Relaxed structures from a DFT study of Ti on Mo's site beside a vacancy of Te in free-standing monolayer 2H-MoTe2

They can include metastable forms and reference structures, such as a clean host or a free molecule. Learned potentials proposed many of the starting structures, and made any amorphous part.

A slab (Mo35Te71Ti, charge -2), relaxed in HSE06:
107
Lattice="21.0747 0 0 -10.5374 18.2512 0 0 0 20" pbc="T T F"
Te 8.769 5.064 8.146
Te 12.305 5.064 8.146
Te 7.014 8.105 8.146
Te 14.061 8.105 8.146
Te 8.778 11.165 8.147
Te 12.296 11.165 8.147
Te -7.02 14.205 8.148
Te 7.02 14.205 8.148
Te -1.762 17.234 8.149
Te 1.762 17.234 8.15
Te 3.419 2.026 8.214
Te 6.995 2.022 8.164
Te 10.537 2.022 8.161
Te 14.08 2.021 8.165
Te 17.655 2.027 8.214
Te -1.713 5.004 8.209
Te 1.712 5.004 8.209
Te 5.227 5.052 8.203
Te 15.847 5.052 8.204
Te -3.494 8.094 8.161
Te 0 8.068 8.216
Te 3.494 8.093 8.161
Te 10.537 8.112 8.153
Te -5.259 11.15 8.16
Te -1.75 11.143 8.152
Te 1.751 11.143 8.152
Te 5.259 11.15 8.16
Te -3.514 14.196 8.154
Te 0 14.19 8.161
Te 3.514 14.197 8.154
Te 10.537 14.238 8.203
Te -8.806 17.288 8.213
Te -5.295 17.251 8.198
Te 5.295 17.251 8.198
Te 8.806 17.289 8.214
Mo 8.769 3.042 9.936
Mo 12.305 3.042 9.936
Mo 7.028 6.089 9.941
Mo 10.537 6.072 9.928
Mo 14.046 6.089 9.941
Mo -5.26 9.112 9.939
Mo 5.26 9.112 9.939
Mo 8.769 9.13 9.929
Mo 12.306 9.13 9.929
Mo -7.018 12.172 9.936
Mo -3.494 12.168 9.939
Mo 0 12.155 9.942
Mo 3.494 12.168 9.939
Mo 7.019 12.172 9.937
Mo 10.537 12.159 9.938
Mo -1.759 15.21 9.94
Mo 1.759 15.21 9.94
Mo 0 18.232 9.937
Mo 3.52 0.028 10.004
Mo 17.555 0.029 10.004
Mo 5.254 3.008 9.975
Mo 15.82 3.008 9.976
Mo 0 6.03 10.009
Mo -3.466 6.104 9.978
Mo 3.465 6.104 9.978
Mo -1.772 9.137 9.957
Mo 1.772 9.137 9.957
Mo -8.724 15.199 9.968
Mo -5.264 15.187 9.951
Mo 5.264 15.187 9.952
Mo 8.724 15.199 9.968
Mo -3.491 18.247 9.952
Mo 3.491 18.247 9.952
Mo 1.81 3.103 10.102
Mo 19.263 3.103 10.102
Ti 10.537 18.199 10.089
Te 7.038 2.021 11.74
Te 10.537 2.023 11.708
Te 14.036 2.021 11.74
Te 5.261 5.069 11.72
Te 8.781 5.068 11.72
Te 12.293 5.068 11.72
Te 15.813 5.07 11.72
Te 0 8.119 11.731
Te 7.025 8.113 11.723
Te 10.537 8.112 11.702
Te 14.05 8.113 11.723
Te -5.263 11.151 11.713
Te -1.754 11.16 11.738
Te 1.754 11.16 11.739
Te 5.263 11.151 11.713
Te 8.778 11.154 11.719
Te 12.296 11.155 11.719
Te -3.503 14.188 11.731
Te 0 14.192 11.719
Te 3.503 14.188 11.732
Te 10.538 14.206 11.707
Te -5.249 17.225 11.739
Te -1.747 17.229 11.735
Te 1.747 17.229 11.735
Te 5.25 17.225 11.739
Te -0.001 2.035 11.801
Te 3.548 2.022 11.836
Te 17.526 2.022 11.837
Te -3.516 8.131 11.752
Te 3.516 8.13 11.751
Te -7.004 14.175 11.753
Te 7.004 14.174 11.753
Te -8.753 17.197 11.826
Te 8.753 17.197 11.826
Te -1.77 5.109 11.854
Te 1.77 5.109 11.854

A slab (Mo35Te71Ti, charge +2), relaxed in HSE06:
107
Lattice="21.0747 0 0 -10.5374 18.2512 0 0 0 20" pbc="T T F"
Te 7.032 2.035 8.128
Te 10.539 2.036 8.121
Te 14.045 2.035 8.128
Te -1.744 5.061 8.079
Te 1.747 5.061 8.08
Te 5.261 5.07 8.149
Te 8.782 5.074 8.117
Te 12.296 5.074 8.119
Te -3.518 8.114 8.108
Te 3.521 8.115 8.107
Te 7.035 8.118 8.105
Te 10.539 8.11 8.107
Te 14.043 8.117 8.105
Te -5.269 11.156 8.111
Te -1.757 11.155 8.106
Te 1.759 11.155 8.107
Te 5.271 11.156 8.111
Te 8.789 11.157 8.123
Te 12.288 11.157 8.124
Te -3.524 14.207 8.126
Te 0.001 14.2 8.119
Te 3.525 14.206 8.125
Te -1.758 17.247 8.127
Te 1.759 17.247 8.128
Te 3.497 2.031 8.185
Te 17.58 2.031 8.186
Te 15.817 5.069 8.152
Te 0.001 8.065 8.166
Te -7.051 14.212 8.165
Te 7.053 14.212 8.166
Te 10.539 14.213 8.155
Te -8.796 17.289 8.188
Te -5.272 17.26 8.158
Te 5.272 17.259 8.158
Te 8.798 17.288 8.191
Mo 7.034 0.018 9.929
Mo 10.538 0.01 9.913
Mo 14.043 0.018 9.93
Mo 5.29 3.035 9.938
Mo 8.784 3.05 9.915
Mo 12.293 3.048 9.916
Mo 15.785 3.033 9.94
Mo 0.002 5.965 9.933
Mo -3.462 6.095 9.911
Mo 3.467 6.095 9.911
Mo 7.03 6.103 9.907
Mo 10.538 6.09 9.904
Mo 14.048 6.104 9.908
Mo -1.784 9.132 9.902
Mo 1.786 9.131 9.902
Mo 5.278 9.122 9.899
Mo 8.79 9.123 9.904
Mo 12.288 9.123 9.904
Mo 15.798 9.121 9.9
Mo 7.022 12.146 9.914
Mo 14.055 12.147 9.914
Mo -3.511 12.167 9.903
Mo 0 12.161 9.9
Mo 3.513 12.168 9.903
Mo 10.538 12.181 9.929
Mo -5.269 15.227 9.933
Mo -1.757 15.213 9.91
Mo 1.759 15.212 9.91
Mo 5.268 15.227 9.933
Mo 1.88 3.223 10.006
Mo 19.194 3.225 10.007
Mo 8.829 15.208 9.98
Mo 12.249 15.209 9.98
Mo -7.004 18.247 9.997
Mo 7.004 18.243 9.997
Ti 10.542 17.765 10.177
Te 0.001 1.977 11.365
Te 7.056 2.042 11.728
Te 10.538 2.037 11.706
Te 14.02 2.041 11.73
Te 5.272 5.095 11.69
Te 8.785 5.085 11.698
Te 12.292 5.084 11.698
Te 15.806 5.095 11.69
Te -3.524 8.132 11.7
Te 0.001 8.099 11.656
Te 3.526 8.132 11.7
Te 7.033 8.121 11.698
Te 10.539 8.11 11.698
Te 14.045 8.121 11.699
Te -5.258 11.143 11.697
Te 5.26 11.143 11.697
Te 8.778 11.134 11.705
Te 12.299 11.134 11.705
Te -1.753 11.155 11.695
Te 1.755 11.155 11.695
Te -7.008 14.158 11.715
Te -3.502 14.187 11.703
Te 0.001 14.189 11.693
Te 3.504 14.186 11.704
Te 7.01 14.157 11.714
Te -5.209 17.23 11.743
Te -1.741 17.236 11.707
Te 1.742 17.236 11.707
Te 5.209 17.228 11.744
Te 3.569 2.038 11.77
Te 17.508 2.035 11.771
Te -1.788 5.14 11.814
Te 1.791 5.138 11.812
Te 10.539 14.156 11.771
Te -8.649 17.153 11.921
Te 8.651 17.152 11.917

A slab (Mo35Te71Ti, charge +1, net moment 1 μB), relaxed in HSE06:
107
Lattice="21.0747 0 0 -10.5374 18.2512 0 0 0 20" pbc="T T F"
Te -1.763 5.156 8.136
Te -8.688 17.172 8.142
Te 8.682 17.161 8.104
Te 17.503 2.019 8.195
Te 1.79 5.125 8.191
Te 10.536 14.167 8.246
Te 3.544 2.026 8.251
Te 7.046 2.034 8.275
Te 10.537 2.031 8.296
Te 14.02 2.03 8.272
Te 5.271 5.085 8.301
Te 8.785 5.077 8.305
Te 12.294 5.075 8.297
Te 15.814 5.084 8.3
Te -3.521 8.139 8.282
Te 0.004 8.114 8.321
Te 3.526 8.121 8.298
Te 7.033 8.116 8.299
Te 10.541 8.107 8.302
Te 14.048 8.117 8.297
Te -5.262 11.149 8.299
Te 5.261 11.141 8.301
Te 8.782 11.136 8.297
Te 12.301 11.14 8.297
Te -1.755 11.163 8.296
Te 1.756 11.156 8.297
Te -7.017 14.171 8.298
Te -3.507 14.189 8.297
Te -0.001 14.191 8.303
Te 3.503 14.184 8.293
Te 7.011 14.16 8.281
Te -5.218 17.223 8.257
Te -1.746 17.235 8.297
Te 1.742 17.232 8.29
Te 5.223 17.225 8.265
Te -0.015 2.007 8.457
Mo 19.173 3.223 9.939
Ti 10.486 17.905 9.869
Mo 15.803 3.015 10.046
Mo 1.81 3.199 9.982
Mo 0.004 5.995 10.043
Mo 8.806 15.2 10.03
Mo 12.25 15.211 10.037
Mo -6.991 18.226 10.02
Mo 7.01 18.248 10.016
Mo 7.025 0.01 10.073
Mo 10.54 0.004 10.086
Mo 14.038 0.008 10.069
Mo 5.288 3.04 10.062
Mo 8.78 3.04 10.085
Mo 12.295 3.045 10.083
Mo -3.449 6.097 10.054
Mo 3.475 6.081 10.083
Mo 7.024 6.097 10.09
Mo 10.544 6.084 10.092
Mo 14.052 6.093 10.081
Mo -1.779 9.137 10.081
Mo 1.78 9.132 10.087
Mo 5.278 9.117 10.094
Mo 8.789 9.119 10.093
Mo 12.292 9.122 10.092
Mo 15.805 9.122 10.09
Mo 7.021 12.149 10.082
Mo -3.512 12.168 10.092
Mo 0.001 12.162 10.092
Mo 3.51 12.164 10.09
Mo 10.541 12.177 10.074
Mo 14.056 12.151 10.088
Mo -5.264 15.229 10.074
Mo -1.758 15.208 10.089
Mo 1.757 15.21 10.086
Mo 5.268 15.213 10.065
Te 3.473 2.038 11.796
Te 17.612 2.023 11.809
Te 15.841 5.061 11.825
Te -0.001 8.071 11.822
Te -7.05 14.213 11.84
Te 7.043 14.204 11.841
Te 5.275 17.249 11.838
Te -8.803 17.299 11.811
Te 8.785 17.262 11.831
Te 7.023 2.031 11.871
Te 10.54 2.032 11.875
Te 14.061 2.031 11.863
Te -1.727 5.039 11.886
Te 1.726 5.056 11.896
Te 5.258 5.065 11.854
Te 8.782 5.07 11.875
Te 12.305 5.07 11.877
Te -3.507 8.101 11.871
Te 3.516 8.106 11.879
Te 7.032 8.113 11.889
Te 10.542 8.107 11.885
Te 14.053 8.108 11.882
Te -5.266 11.151 11.882
Te -1.756 11.151 11.882
Te 1.757 11.151 11.884
Te 5.269 11.152 11.88
Te 8.788 11.155 11.871
Te 12.291 11.154 11.875
Te -3.521 14.202 11.874
Te 0.001 14.196 11.876
Te 3.522 14.2 11.87
Te 10.529 14.213 11.85
Te -1.759 17.243 11.87
Te 1.76 17.241 11.872
Te -5.267 17.253 11.859

A slab (Mo35Te71Ti), relaxed in HSE06:
107
Lattice="21.0747 0 0 -10.5374 18.2512 0 0 0 20" pbc="T T F"
Te 3.499 2.028 8.148
Te 7.03 2.032 8.128
Te 14.046 2.031 8.128
Te 17.579 2.029 8.147
Te -1.749 5.028 8.124
Te 1.751 5.028 8.124
Te 8.782 5.08 8.114
Te 12.295 5.08 8.114
Te -3.509 8.113 8.109
Te 3.511 8.112 8.111
Te 7.028 8.123 8.111
Te 10.539 8.129 8.139
Te 14.049 8.123 8.109
Te -1.75 11.143 8.116
Te 1.752 11.142 8.117
Te -5.262 11.157 8.148
Te 5.264 11.156 8.149
Te 8.785 11.179 8.119
Te 12.292 11.179 8.117
Te -7.004 14.199 8.118
Te -3.508 14.2 8.127
Te 3.509 14.2 8.127
Te 7.004 14.198 8.119
Te -1.757 17.24 8.125
Te 1.759 17.24 8.124
Te 10.538 2.032 8.153
Te 5.258 5.07 8.181
Te 15.819 5.069 8.179
Te 0.001 8.046 8.198
Te 0.001 14.193 8.152
Te 10.537 14.27 8.242
Te -8.777 17.27 8.164
Te -5.294 17.262 8.218
Te 5.297 17.263 8.219
Te 8.78 17.27 8.163
Mo 7.07 0.027 9.935
Mo 14.006 0.026 9.934
Mo 5.276 3.002 9.939
Mo 15.802 3.002 9.938
Mo 8.765 3.069 9.918
Mo 12.312 3.068 9.917
Mo -3.452 6.118 9.924
Mo 3.453 6.118 9.925
Mo 7.053 6.113 9.913
Mo 10.538 6.078 9.908
Mo 14.024 6.113 9.912
Mo -1.792 9.129 9.918
Mo 1.794 9.129 9.919
Mo 5.266 9.098 9.911
Mo 15.811 9.098 9.909
Mo 8.762 9.152 9.909
Mo 12.316 9.152 9.908
Mo 0.001 12.134 9.916
Mo 10.54 12.149 9.926
Mo -7.032 12.181 9.919
Mo -3.478 12.173 9.916
Mo 3.481 12.173 9.917
Mo 7.032 12.181 9.92
Mo -5.261 15.163 9.939
Mo -1.769 15.221 9.922
Mo 1.77 15.222 9.922
Mo 5.261 15.163 9.939
Mo 0.001 18.228 9.921
Mo 3.481 0.084 9.996
Mo 17.599 0.085 9.996
Mo 1.912 3.14 10.012
Mo 19.165 3.141 10.012
Mo 0.001 5.939 9.95
Mo -8.654 15.234 9.963
Mo 8.654 15.236 9.964
Ti 10.537 17.827 10.107
Te 0.001 1.95 11.343
Te 7.053 2.041 11.733
Te 10.538 2.036 11.683
Te 14.024 2.041 11.732
Te 5.273 5.089 11.67
Te 8.788 5.089 11.71
Te 12.29 5.089 11.709
Te 15.804 5.088 11.669
Te -3.52 8.128 11.724
Te 0 8.077 11.659
Te 3.521 8.128 11.725
Te 7.032 8.126 11.709
Te 10.539 8.129 11.675
Te 14.046 8.126 11.708
Te -5.258 11.147 11.679
Te -1.749 11.145 11.716
Te 1.751 11.145 11.716
Te 5.26 11.147 11.681
Te 8.781 11.162 11.715
Te 12.297 11.162 11.716
Te -3.492 14.184 11.723
Te 0.001 14.186 11.687
Te 3.493 14.184 11.724
Te 10.537 14.228 11.658
Te -5.243 17.238 11.694
Te -1.743 17.234 11.726
Te 1.745 17.235 11.726
Te 5.245 17.239 11.693
Te 3.573 2.051 11.809
Te 17.504 2.053 11.808
Te -1.795 5.095 11.801
Te 1.796 5.094 11.802
Te -6.977 14.156 11.759
Te 6.978 14.156 11.76
Te -8.679 17.159 11.889
Te 8.681 17.159 11.891

A slab (Mo35Te71Ti, net moment 2 μB), relaxed in HSE06:
107
Lattice="21.0747 0 0 -10.5374 18.2512 0 0 0 20" pbc="T T F"
Te 3.564 1.991 8.123
Te 17.496 1.997 8.142
Te -1.763 5.127 8.083
Te 1.758 5.109 8.108
Te -8.691 17.224 8.06
Te 7.065 2.02 8.178
Te 10.529 2.029 8.24
Te 14.008 2.024 8.186
Te 8.775 5.077 8.196
Te 12.289 5.076 8.202
Te 7.023 8.113 8.197
Te 10.531 8.114 8.237
Te 14.043 8.119 8.198
Te -3.52 8.152 8.179
Te 3.516 8.154 8.169
Te -5.258 11.155 8.239
Te -1.749 11.162 8.191
Te 1.753 11.168 8.191
Te 5.26 11.15 8.236
Te 8.779 11.158 8.206
Te 12.295 11.153 8.201
Te -7.002 14.174 8.188
Te -3.503 14.194 8.199
Te -0.001 14.193 8.236
Te 3.508 14.196 8.205
Te 7.005 14.18 8.19
Te -1.738 17.227 8.189
Te 1.743 17.231 8.197
Te 5.224 17.23 8.225
Te 8.719 17.24 8.164
Te 5.225 5.057 8.32
Te 15.83 5.078 8.291
Te 0.005 8.082 8.31
Te 10.547 14.212 8.258
Te -5.244 17.247 8.277
Mo 7.113 0.031 10.001
Mo 14.001 0.014 10.001
Mo 17.503 0.019 10
Mo 3.477 0.054 10.001
Te -0.006 1.987 9.999
Mo 5.297 2.897 10.001
Mo 15.761 2.956 10.001
Mo 8.754 3.066 10.001
Mo 12.304 3.056 10.001
Mo 2.188 3.298 10.001
Mo 18.886 3.353 10
Mo -0.011 5.916 10.001
Mo 7.065 6.115 10.001
Mo 10.531 6.058 10.001
Mo 14.014 6.117 10.001
Mo -3.408 6.174 10.001
Mo 3.377 6.196 10.001
Mo 5.263 9.095 10.001
Mo 8.752 9.143 10.001
Mo 12.311 9.141 10.001
Mo 15.803 9.101 10.001
Mo -1.821 9.168 10.001
Mo 1.832 9.175 10.001
Mo 0.001 12.139 10.001
Mo 10.544 12.15 10
Mo -3.472 12.184 10.001
Mo 3.481 12.182 10.001
Mo 7.028 12.177 10
Mo 14.037 12.171 10.001
Mo -8.699 15.224 10
Mo -5.264 15.156 10.001
Mo -1.774 15.225 10.001
Mo 1.773 15.223 10.001
Mo 5.266 15.192 10
Mo 8.72 15.189 10
Ti 10.67 17.579 10
Mo -0.001 18.216 10.001
Te 5.225 5.057 11.682
Te 15.83 5.077 11.711
Te 0.005 8.082 11.693
Te 10.547 14.212 11.742
Te -5.244 17.246 11.725
Te 7.065 2.02 11.825
Te 10.53 2.029 11.762
Te 14.008 2.024 11.815
Te 8.776 5.077 11.806
Te 12.289 5.076 11.799
Te 7.023 8.114 11.805
Te 10.531 8.114 11.764
Te 14.043 8.119 11.804
Te -3.52 8.151 11.823
Te 3.517 8.154 11.833
Te -5.259 11.155 11.763
Te -1.749 11.162 11.811
Te 1.753 11.168 11.812
Te 5.261 11.151 11.766
Te 8.779 11.158 11.795
Te 12.295 11.153 11.8
Te -7.002 14.174 11.813
Te -3.503 14.194 11.803
Te 0 14.193 11.766
Te 3.509 14.196 11.797
Te 7.006 14.181 11.81
Te -1.738 17.227 11.813
Te 1.744 17.232 11.805
Te 5.225 17.23 11.776
Te 8.719 17.24 11.835
Te 3.564 1.991 11.879
Te 17.496 1.997 11.858
Te -1.763 5.126 11.919
Te 1.758 5.109 11.895
Te -8.692 17.224 11.94

A slab (Mo35Te71Ti, charge +1, net moment 1 μB), relaxed in HSE06:
107
Lattice="21.0747 0 0 -10.5374 18.2512 0 0 0 20" pbc="T T F"
Te 7.025 2.026 8.126
Te 10.537 2.029 8.128
Te 14.05 2.026 8.126
Te -1.742 5.06 8.091
Te 1.742 5.059 8.093
Te 8.777 5.066 8.118
Te 12.298 5.066 8.118
Te -3.516 8.115 8.107
Te 3.516 8.115 8.107
Te 7.029 8.111 8.107
Te 10.537 8.103 8.112
Te 14.046 8.111 8.107
Te -5.27 11.155 8.115
Te -1.758 11.156 8.108
Te 1.757 11.156 8.108
Te 5.27 11.155 8.115
Te 8.787 11.153 8.122
Te 12.287 11.152 8.122
Te -3.524 14.204 8.125
Te -0.001 14.2 8.123
Te 3.523 14.204 8.124
Te -1.761 17.242 8.128
Te 1.76 17.242 8.128
Te 3.483 2.027 8.187
Te 17.593 2.027 8.188
Te 5.252 5.06 8.158
Te 15.823 5.06 8.158
Te 0 8.075 8.163
Te -7.051 14.21 8.162
Te 7.051 14.21 8.162
Te 10.538 14.209 8.151
Te -8.799 17.282 8.174
Te -5.277 17.255 8.159
Te 5.275 17.254 8.157
Te 8.8 17.282 8.178
Mo 7.035 0.012 9.93
Mo 10.537 -0.001 9.914
Mo 14.04 0.012 9.929
Mo 5.289 3.017 9.938
Mo 8.776 3.043 9.915
Mo 12.299 3.042 9.915
Mo 15.785 3.017 9.939
Mo 0 5.991 9.933
Mo -3.459 6.104 9.912
Mo 3.46 6.105 9.912
Mo 7.03 6.098 9.907
Mo 10.537 6.078 9.904
Mo 14.046 6.098 9.907
Mo -1.783 9.136 9.903
Mo 1.783 9.136 9.903
Mo 5.274 9.119 9.899
Mo 8.784 9.12 9.903
Mo 12.291 9.12 9.903
Mo 15.8 9.119 9.899
Mo 7.024 12.147 9.912
Mo 14.05 12.148 9.913
Mo -3.509 12.168 9.904
Mo 0 12.16 9.901
Mo 3.51 12.168 9.903
Mo 10.537 12.173 9.926
Mo -5.268 15.215 9.932
Mo -1.761 15.211 9.911
Mo 1.761 15.21 9.911
Mo 5.266 15.216 9.931
Mo 1.864 3.202 10.01
Mo 19.21 3.207 10.011
Mo 8.826 15.206 9.972
Mo 12.249 15.207 9.973
Mo -7.016 18.23 9.991
Mo 7.012 18.226 9.99
Ti 10.544 17.807 10.147
Te -0.001 1.992 11.435
Te 7.049 2.033 11.729
Te 10.537 2.031 11.699
Te 14.025 2.032 11.73
Te 5.264 5.085 11.682
Te 8.781 5.076 11.697
Te 12.294 5.076 11.696
Te 15.811 5.084 11.682
Te -3.522 8.132 11.701
Te 0 8.107 11.66
Te 3.522 8.132 11.701
Te 7.028 8.116 11.696
Te 10.537 8.104 11.691
Te 14.047 8.115 11.697
Te -5.261 11.144 11.693
Te 5.26 11.143 11.693
Te 8.777 11.132 11.702
Te 12.297 11.132 11.702
Te -1.755 11.156 11.695
Te 1.754 11.156 11.695
Te -7.014 14.16 11.711
Te -3.505 14.184 11.704
Te 0 14.189 11.691
Te 3.504 14.184 11.704
Te 7.014 14.16 11.71
Te -5.221 17.226 11.738
Te -1.744 17.232 11.708
Te 1.744 17.232 11.707
Te 5.219 17.224 11.739
Te 3.556 2.032 11.767
Te 17.518 2.03 11.765
Te -1.786 5.137 11.805
Te 1.787 5.135 11.803
Te 10.538 14.156 11.76
Te -8.674 17.156 11.909
Te 8.674 17.156 11.903

A slab (Mo35Te71Ti, charge -1, net moment 1 μB), relaxed in HSE06:
107
Lattice="21.0747 0 0 -10.5374 18.2512 0 0 0 20" pbc="T T F"
Te -8.729 17.184 8.14
Te 8.729 17.184 8.14
Te 3.53 2.049 8.195
Te 17.545 2.049 8.195
Te -1.777 5.081 8.17
Te 1.778 5.08 8.171
Te -6.997 14.17 8.239
Te 6.996 14.169 8.238
Te 0 2.002 8.26
Te 7.033 2.032 8.263
Te 10.537 2.031 8.292
Te 14.041 2.033 8.262
Te 5.266 5.078 8.284
Te 8.781 5.076 8.283
Te 12.293 5.076 8.282
Te 15.809 5.078 8.284
Te -3.517 8.117 8.257
Te 0 8.101 8.278
Te 3.517 8.118 8.258
Te 7.027 8.116 8.277
Te 10.537 8.117 8.297
Te 14.048 8.116 8.277
Te -5.261 11.146 8.285
Te 5.261 11.146 8.286
Te -1.754 11.151 8.263
Te 1.753 11.151 8.263
Te 8.778 11.155 8.274
Te 12.297 11.156 8.275
Te -3.502 14.188 8.265
Te 0 14.191 8.281
Te 3.501 14.188 8.265
Te 10.537 14.21 8.29
Te -5.251 17.234 8.263
Te -1.748 17.235 8.265
Te 1.748 17.235 8.265
Te 5.251 17.234 8.262
Mo -1.772 3.106 9.938
Mo 1.772 3.106 9.938
Ti 10.537 18.092 9.889
Mo 3.505 0.044 9.991
Mo 7.043 0.006 10.049
Mo 14.031 0.006 10.048
Mo 17.569 0.043 9.991
Mo 5.255 3.026 10.038
Mo 15.82 3.026 10.038
Mo 0 5.997 10
Mo -3.465 6.091 10.04
Mo 3.467 6.091 10.041
Mo -1.773 9.124 10.049
Mo 1.772 9.125 10.049
Mo -8.711 15.212 10.021
Mo -5.266 15.189 10.044
Mo 5.266 15.188 10.043
Mo 8.711 15.211 10.021
Mo 8.768 3.049 10.067
Mo 12.307 3.05 10.066
Mo 7.028 6.096 10.066
Mo 10.537 6.08 10.074
Mo 14.047 6.096 10.066
Mo 5.262 9.109 10.065
Mo 8.769 9.135 10.071
Mo 12.306 9.135 10.071
Mo 15.813 9.109 10.064
Mo 0 12.15 10.058
Mo -7.019 12.172 10.06
Mo -3.495 12.166 10.06
Mo 3.494 12.166 10.06
Mo 7.02 12.171 10.06
Mo 10.537 12.159 10.056
Mo -1.76 15.212 10.058
Mo 1.76 15.212 10.058
Mo 0 18.238 10.063
Te 3.429 2.034 11.789
Te 7.001 2.026 11.842
Te 10.537 2.027 11.84
Te 14.073 2.026 11.841
Te 17.646 2.033 11.789
Te -1.716 5.009 11.82
Te 1.717 5.01 11.82
Te 5.241 5.063 11.817
Te 15.834 5.062 11.816
Te -3.498 8.096 11.846
Te 0 8.054 11.788
Te 3.498 8.096 11.847
Te 10.538 8.12 11.85
Te -1.752 11.14 11.848
Te 1.751 11.14 11.848
Te -5.261 11.152 11.839
Te 5.261 11.152 11.839
Te -7.019 14.206 11.847
Te -3.515 14.198 11.844
Te 0 14.19 11.836
Te 3.515 14.198 11.844
Te 7.019 14.205 11.847
Te 10.537 14.247 11.78
Te -1.762 17.237 11.849
Te 1.763 17.237 11.849
Te -8.802 17.282 11.792
Te -5.3 17.258 11.795
Te 5.299 17.257 11.795
Te 8.801 17.281 11.792
Te 8.773 5.071 11.858
Te 12.302 5.071 11.858
Te 7.019 8.114 11.86
Te 14.056 8.114 11.859
Te 8.781 11.171 11.852
Te 12.294 11.171 11.852

A slab (Mo35Te71Ti, charge -1, net moment 1 μB), relaxed in HSE06:
107
Lattice="21.0747 0 0 -10.5374 18.2512 0 0 0 20" pbc="T T F"
Te 3.57 1.997 8.107
Te 17.501 1.997 8.107
Te -1.763 5.092 8.101
Te 1.76 5.091 8.102
Te -6.976 14.175 8.149
Te 6.973 14.175 8.149
Te -8.709 17.245 8.099
Te 8.707 17.245 8.1
Te 7.066 2.021 8.17
Te 14.006 2.021 8.17
Te 8.78 5.082 8.187
Te 12.292 5.082 8.187
Te -3.515 8.145 8.161
Te 3.512 8.144 8.162
Te 7.025 8.12 8.187
Te 14.047 8.12 8.187
Te -1.748 11.154 8.178
Te 1.745 11.153 8.178
Te 8.782 11.178 8.189
Te 12.29 11.178 8.188
Te -3.491 14.187 8.182
Te 3.488 14.187 8.182
Te -1.742 17.225 8.178
Te 1.739 17.225 8.178
Te 10.536 2.027 8.271
Te 5.232 5.061 8.335
Te 15.841 5.061 8.335
Te -0.002 8.067 8.329
Te 10.536 8.13 8.27
Te -5.261 11.155 8.273
Te 5.258 11.155 8.273
Te -0.002 14.187 8.262
Te -5.249 17.238 8.308
Te 5.245 17.238 8.307
Te 10.536 14.286 8.355
Mo 7.134 0.041 10
Mo 13.938 0.041 10
Mo 3.458 0.095 10
Mo 17.612 0.093 10
Te -0.002 1.949 10.002
Mo 5.301 2.884 10
Mo 15.77 2.884 10
Mo 8.733 3.082 10
Mo 12.338 3.082 10
Mo 2.196 3.284 10
Mo 18.875 3.286 10.001
Mo -0.001 5.88 10
Mo 10.536 6.036 10
Mo 7.089 6.132 10
Mo 13.983 6.132 10
Mo -3.367 6.196 10
Mo 3.364 6.195 10
Mo 5.26 9.061 10
Mo 15.812 9.061 10
Mo -1.846 9.175 10
Mo 1.842 9.175 10
Mo 8.723 9.175 10
Mo 12.348 9.175 10
Mo -0.002 12.101 10
Mo 10.536 12.122 10
Mo -3.438 12.197 10
Mo 3.435 12.197 10
Mo 7.064 12.21 10
Mo 14.008 12.21 10
Mo -5.248 15.103 10
Mo 5.245 15.103 10
Mo -1.798 15.234 10
Mo 1.794 15.234 10
Mo -8.563 15.268 10
Mo 8.56 15.267 10
Ti 10.537 17.526 10
Mo -0.002 18.176 10
Te 10.536 14.286 11.645
Te 10.536 2.027 11.73
Te 5.231 5.06 11.665
Te 15.841 5.061 11.665
Te -0.002 8.067 11.671
Te 10.536 8.13 11.731
Te -5.261 11.155 11.727
Te 5.258 11.155 11.727
Te -0.002 14.187 11.738
Te -5.249 17.238 11.693
Te 5.245 17.238 11.693
Te 7.066 2.021 11.831
Te 14.006 2.021 11.831
Te 8.78 5.082 11.814
Te 12.292 5.082 11.814
Te -3.515 8.145 11.839
Te 3.512 8.144 11.839
Te 7.025 8.12 11.814
Te 14.047 8.12 11.814
Te -1.748 11.153 11.822
Te 1.745 11.153 11.822
Te 8.782 11.178 11.812
Te 12.29 11.178 11.812
Te -3.491 14.187 11.819
Te 3.488 14.187 11.819
Te -1.742 17.225 11.823
Te 1.739 17.225 11.823
Te 3.57 1.997 11.893
Te 17.501 1.996 11.893
Te -1.762 5.092 11.9
Te 1.76 5.091 11.899
Te -6.976 14.175 11.851
Te 6.973 14.175 11.851
Te -8.709 17.245 11.901
Te 8.707 17.245 11.9
